Relaxed structures from a DFT study of B at the Σ5 (001) twist grain boundary in bcc Mo

They can include metastable forms and reference structures, such as a clean host or a free molecule. Learned potentials proposed many of the starting structures, and made any amorphous part.

A slab (BMo164), relaxed in r2SCAN with the first 32 atoms held:
165
Lattice="9.9636 0 0 0 9.9636 0 0 0 38.3" pbc="T T F"
Mo 6.091 0.108 15.738
Mo 8.925 0.887 15.743
Mo 5.013 2.987 15.703
Mo 1.109 5.09 15.738
Mo 3.943 5.869 15.743
Mo 0.031 7.969 15.703
Mo 1.841 2.189 15.95
Mo 8.189 3.787 15.952
Mo 6.823 7.171 15.95
Mo 3.207 8.769 15.952
Mo 3.747 1.057 17.239
Mo 6.282 4.921 17.241
Mo 8.729 6.039 17.239
Mo 1.3 9.903 17.241
Mo 6.525 2.136 17.725
Mo 3.495 3.86 17.706
Mo 1.543 7.118 17.725
Mo 8.477 8.842 17.706
Mo 9.441 1.721 18.032
Mo 0.591 4.265 18.031
Mo 4.458 6.703 18.032
Mo 5.572 9.247 18.031
Mo 1.653 2.368 19.405
Mo 8.374 3.621 19.4
Mo 6.635 7.35 19.405
Mo 3.392 8.603 19.4
Mo 7.506 0.505 19.589
Mo 4.61 1.551 19.585
Mo 5.417 4.436 19.588
Mo 2.524 5.487 19.589
Mo 9.592 6.533 19.585
Mo 0.435 9.418 19.588
B 1.02 9.93 5.787
Mo 9.13 0.992 6.477
Mo 1.996 1.854 6.478
Mo 5.081 3.203 6.505
Mo 7.91 3.786 6.509
Mo 1.103 5.171 6.515
Mo 3.906 5.792 6.514
Mo 7.134 7.066 6.528
Mo 0.053 8.036 6.478
Mo 2.922 9.016 6.485
Mo 5.89 9.861 6.53
Mo 4.007 0.969 7.904
Mo 6.984 1.971 7.92
Mo 0.033 2.969 7.888
Mo 3.012 3.972 7.949
Mo 6.026 5.002 7.921
Mo 9 5.973 7.91
Mo 2.024 6.995 7.944
Mo 5.031 7.963 7.916
Mo 8.013 8.973 7.917
Mo 1.03 0.006 8.071
Mo 5.022 2.98 9.518
Mo 8.007 3.982 9.53
Mo 1.017 4.98 9.534
Mo 4.019 5.963 9.538
Mo 6.002 9.956 9.545
Mo 8.977 1.005 9.554
Mo 2.034 2.007 9.569
Mo 7.008 6.975 9.553
Mo 0.02 7.953 9.551
Mo 3.045 8.953 9.57
Mo 1.035 0.003 11.134
Mo 4.016 0.996 11.101
Mo 7 1.99 11.091
Mo 0.032 2.989 11.084
Mo 3.02 3.982 11.094
Mo 6.021 4.981 11.096
Mo 8.996 5.97 11.102
Mo 2.026 6.973 11.101
Mo 5.02 7.967 11.092
Mo 8 8.961 11.091
Mo 6.009 0.006 12.677
Mo 8.998 0.986 12.678
Mo 2.014 1.996 12.726
Mo 5.016 2.988 12.658
Mo 8.014 3.978 12.712
Mo 1.029 4.989 12.672
Mo 4.021 5.965 12.672
Mo 6.998 6.979 12.721
Mo 0.032 7.963 12.668
Mo 3.034 8.962 12.726
Mo 7.005 2.014 14.23
Mo 0.033 2.988 14.216
Mo 3.025 3.965 14.23
Mo 2.024 6.993 14.229
Mo 5.016 7.968 14.222
Mo 8.007 8.947 14.226
Mo 1.073 0.008 14.267
Mo 3.977 0.987 14.255
Mo 6.052 4.986 14.255
Mo 8.96 5.967 14.26
Mo 2.522 0.504 21.051
Mo 9.501 1.536 21.054
Mo 6.526 2.494 21.066
Mo 3.5 3.496 21.064
Mo 0.528 4.455 21.054
Mo 7.505 5.486 21.051
Mo 4.519 6.518 21.054
Mo 1.544 7.476 21.066
Mo 8.481 8.478 21.064
Mo 5.51 9.437 21.055
Mo 1.528 2.488 22.621
Mo 8.499 3.503 22.622
Mo 6.51 7.47 22.621
Mo 3.518 8.485 22.622
Mo 7.503 0.505 22.658
Mo 4.517 1.502 22.658
Mo 5.509 4.49 22.658
Mo 2.521 5.487 22.658
Mo 9.499 6.484 22.658
Mo 0.527 9.472 22.658
Mo 2.521 0.503 24.197
Mo 9.496 1.506 24.197
Mo 6.511 2.498 24.196
Mo 3.518 3.491 24.203
Mo 0.531 4.49 24.196
Mo 7.503 5.485 24.197
Mo 4.515 6.488 24.197
Mo 1.529 7.48 24.196
Mo 8.499 8.473 24.203
Mo 5.513 9.472 24.196
Mo 7.502 0.508 25.804
Mo 4.522 1.503 25.803
Mo 1.528 2.497 25.782
Mo 8.497 3.492 25.795
Mo 5.511 4.489 25.802
Mo 2.52 5.49 25.804
Mo 9.504 6.485 25.803
Mo 6.51 7.479 25.782
Mo 3.515 8.474 25.795
Mo 0.53 9.471 25.802
Mo 2.521 0.495 27.344
Mo 9.487 1.502 27.342
Mo 6.509 2.498 27.317
Mo 3.529 3.493 27.345
Mo 0.53 4.501 27.341
Mo 7.503 5.477 27.344
Mo 4.505 6.484 27.342
Mo 1.527 7.48 27.317
Mo 8.511 8.475 27.345
Mo 5.512 9.483 27.341
Mo 1.526 2.497 28.899
Mo 6.508 7.479 28.899
Mo 7.484 0.514 28.982
Mo 4.525 1.522 28.984
Mo 8.492 3.476 28.983
Mo 5.531 4.482 28.982
Mo 2.502 5.496 28.982
Mo 9.506 6.504 28.984
Mo 3.51 8.457 28.983
Mo 0.549 9.464 28.982
Mo 6.509 2.5 30.324
Mo 1.527 7.482 30.324
Mo 2.535 0.636 30.422
Mo 9.626 1.488 30.421
Mo 3.388 3.509 30.424
Mo 0.515 4.362 30.42
Mo 7.517 5.618 30.422
Mo 4.644 6.47 30.421
Mo 8.37 8.491 30.424
Mo 5.497 9.344 30.42
Mo 1.525 2.501 31.806
Mo 6.507 7.482 31.806

A slab (BMo164), relaxed in r2SCAN with the first 32 atoms held:
165
Lattice="9.9636 0 0 0 9.9636 0 0 0 38.3" pbc="T T F"
Mo 6.091 0.108 15.738
Mo 8.925 0.887 15.743
Mo 5.013 2.987 15.703
Mo 1.109 5.09 15.738
Mo 3.943 5.869 15.743
Mo 0.031 7.969 15.703
Mo 1.841 2.189 15.95
Mo 8.189 3.787 15.952
Mo 6.823 7.171 15.95
Mo 3.207 8.769 15.952
Mo 3.747 1.057 17.239
Mo 6.282 4.921 17.241
Mo 8.729 6.039 17.239
Mo 1.3 9.903 17.241
Mo 6.525 2.136 17.725
Mo 3.495 3.86 17.706
Mo 1.543 7.118 17.725
Mo 8.477 8.842 17.706
Mo 9.441 1.721 18.032
Mo 0.591 4.265 18.031
Mo 4.458 6.703 18.032
Mo 5.572 9.247 18.031
Mo 1.653 2.368 19.405
Mo 8.374 3.621 19.4
Mo 6.635 7.35 19.405
Mo 3.392 8.603 19.4
Mo 7.506 0.505 19.589
Mo 4.61 1.551 19.585
Mo 5.417 4.436 19.588
Mo 2.524 5.487 19.589
Mo 9.592 6.533 19.585
Mo 0.435 9.418 19.588
Mo 8.78 1.109 6.5
Mo 2.245 1.885 6.504
Mo 4.792 3.099 6.502
Mo 8.227 3.881 6.504
Mo 0.806 5.091 6.501
Mo 4.242 5.868 6.501
Mo 6.786 7.078 6.504
Mo 0.256 7.859 6.502
Mo 2.804 9.075 6.504
Mo 6.233 9.85 6.5
Mo 1.017 0.008 7.944
Mo 4.032 0.987 7.944
Mo 6.993 1.999 7.941
Mo 0.048 2.98 7.94
Mo 3.008 3.991 7.943
Mo 6.025 4.974 7.946
Mo 8.987 5.984 7.946
Mo 2.041 6.968 7.943
Mo 5.001 7.979 7.94
Mo 8.019 8.959 7.941
Mo 6.013 0.001 9.538
Mo 8.999 0.994 9.538
Mo 5.011 2.988 9.534
Mo 8.007 3.983 9.549
Mo 1.025 4.986 9.538
Mo 4.023 5.973 9.538
Mo 7.005 6.976 9.549
Mo 0.037 7.971 9.534
Mo 3.021 8.967 9.55
Mo 2.028 1.992 9.55
Mo 4.015 0.996 11.111
Mo 7.005 1.994 11.098
Mo 0.034 2.988 11.098
Mo 3.024 3.982 11.099
Mo 6.017 4.98 11.109
Mo 8.995 5.979 11.109
Mo 2.025 6.977 11.099
Mo 5.015 7.971 11.098
Mo 8.008 8.964 11.098
Mo 1.034 9.962 11.11
Mo 6.013 0.007 12.674
Mo 9 0.988 12.675
Mo 2.017 1.996 12.721
Mo 5.014 2.99 12.665
Mo 8.016 3.981 12.721
Mo 1.026 4.992 12.673
Mo 4.023 5.967 12.674
Mo 6.996 6.978 12.721
Mo 0.035 7.969 12.665
Mo 3.031 8.963 12.721
Mo 7.006 2.013 14.229
Mo 0.033 2.987 14.222
Mo 3.026 3.965 14.23
Mo 2.024 6.994 14.23
Mo 5.016 7.972 14.222
Mo 8.007 8.947 14.229
Mo 1.073 0.007 14.261
Mo 3.976 0.988 14.26
Mo 6.051 4.99 14.26
Mo 8.961 5.968 14.259
Mo 2.524 0.504 21.056
Mo 9.502 1.536 21.055
Mo 6.526 2.492 21.067
Mo 3.501 3.495 21.067
Mo 0.529 4.456 21.053
Mo 7.503 5.486 21.05
Mo 4.517 6.518 21.056
Mo 1.545 7.476 21.069
Mo 8.482 8.478 21.065
Mo 5.51 9.436 21.056
Mo 1.529 2.487 22.622
Mo 8.499 3.502 22.613
Mo 6.509 7.47 22.619
Mo 3.518 8.484 22.625
Mo 7.503 0.505 22.66
Mo 4.518 1.501 22.656
Mo 5.51 4.489 22.659
Mo 2.524 5.487 22.655
Mo 9.499 6.483 22.658
Mo 0.529 9.47 22.653
Mo 2.522 0.503 24.205
Mo 9.495 1.505 24.197
Mo 6.51 2.497 24.199
Mo 3.519 3.489 24.206
Mo 0.533 4.489 24.192
Mo 7.503 5.485 24.197
Mo 4.515 6.487 24.199
Mo 1.529 7.479 24.199
Mo 8.5 8.475 24.202
Mo 5.513 9.47 24.201
Mo 7.5 0.506 25.807
Mo 4.518 1.506 25.804
Mo 1.528 2.496 25.786
Mo 8.496 3.489 25.766
Mo 5.511 4.491 25.807
Mo 2.527 5.487 25.803
Mo 9.507 6.484 25.8
Mo 6.513 7.482 25.783
Mo 3.517 8.473 25.805
Mo 0.527 9.466 25.798
Mo 9.498 1.483 27.34
Mo 6.489 2.485 27.329
Mo 0.552 4.515 27.33
Mo 7.498 5.495 27.349
Mo 4.501 6.479 27.346
Mo 1.532 7.492 27.323
Mo 8.513 8.474 27.343
Mo 2.524 0.493 27.362
Mo 3.531 3.486 27.352
Mo 5.508 9.479 27.353
Mo 8.509 3.476 28.838
Mo 1.52 2.503 28.908
Mo 6.508 7.482 28.902
Mo 7.481 0.499 28.988
Mo 4.493 1.519 28.996
Mo 5.555 4.484 28.991
Mo 2.52 5.508 28.968
Mo 9.495 6.499 28.976
Mo 3.521 8.461 29.006
Mo 0.546 9.455 28.977
Mo 1.533 7.45 30.322
Mo 2.47 0.645 30.442
Mo 6.652 2.552 30.406
Mo 3.384 3.478 30.425
Mo 4.682 6.488 30.426
Mo 8.384 8.455 30.42
Mo 5.504 9.387 30.426
Mo 9.528 1.581 30.468
Mo 0.48 4.409 30.452
Mo 7.563 5.479 30.498
B 8.499 3.522 31.15
Mo 1.472 2.53 31.824
Mo 6.525 7.48 31.801
